Relaxed crystal structures

Pd2Au3In3 (Pbam), relaxed in r2SCAN+rVV10:
{"group": "Pbam", "cell": {"a": 5.673, "b": 11.27, "c": 4.448}, "sites": [["In", "2a", 0, 0, 0], ["In", "4h", 0.3213, 0.142, 0.5], ["Au", "2c", 0, 0.5, 0], ["Au", "4g", 0.0742, 0.2511, 0], ["Pd", "4h", 0.32, 0.3967, 0.5]]}

Sc11Rh4In9 (Cmmm), relaxed in r2SCAN+rVV10:
{"group": "Cmmm", "cell": {"a": 13.988, "b": 20.934, "c": 3.344}, "sites": [["Sc", "2a", 0, 0, 0], ["Sc", "4g", 0.3115, 0, 0], ["Sc", "4i", 0, 0.1578, 0], ["Sc", "4i", 0, 0.373, 0], ["Sc", "8p", 0.2456, 0.17, 0], ["Rh", "8q", 0.1522, 0.3977, 0.5], ["In", "2c", 0.5, 0, 0.5], ["In", "8q", 0.1063, 0.2611, 0.5], ["In", "8q", 0.1461, 0.0718, 0.5]]}

PdIn6Sn2 (Amm2), relaxed in r2SCAN+rVV10:
{"group": "Amm2", "cell": {"a": 4.143, "b": 14.765, "c": 7.185}, "sites": [["Pd", "2a", 0, 0, 0], ["In", "2a", 0, 0, 0.3952], ["In", "2b", 0.5, 0, 0.7223], ["In", "4d", 0, 0.1731, 0.8195], ["In", "4e", 0.5, 0.1112, 0.1275], ["Sn", "4e", 0.5, 0.1892, 0.5042]]}

PdIn6Sn2 (C2), relaxed in r2SCAN+rVV10:
{"group": "C2", "cell": {"a": 12.183, "b": 6.093, "c": 6.143, "beta": 87.75}, "sites": [["Pd", "2a", 0, 0, 0], ["Sn", "4c", 0.1238, 0.287, 0.2241], ["In", "4c", 0.1411, 0.6975, 0.8159], ["In", "4c", 0.1412, 0.219, 0.7058], ["In", "4c", 0.1033, 0.7701, 0.3274]]}

PdIn3Sn (C2221), no spin, relaxed in r2SCAN+rVV10:
{"group": "C222_1", "cell": {"a": 6.235, "b": 12.358, "c": 6.263}, "sites": [["Pd", "4a", 0.246, 0, 0], ["In", "4b", 0, 0.369, 0.25], ["In", "4b", 0, 0.6299, 0.25], ["In", "4b", 0, 0.8653, 0.25], ["Sn", "4b", 0, 0.132, 0.25]]}
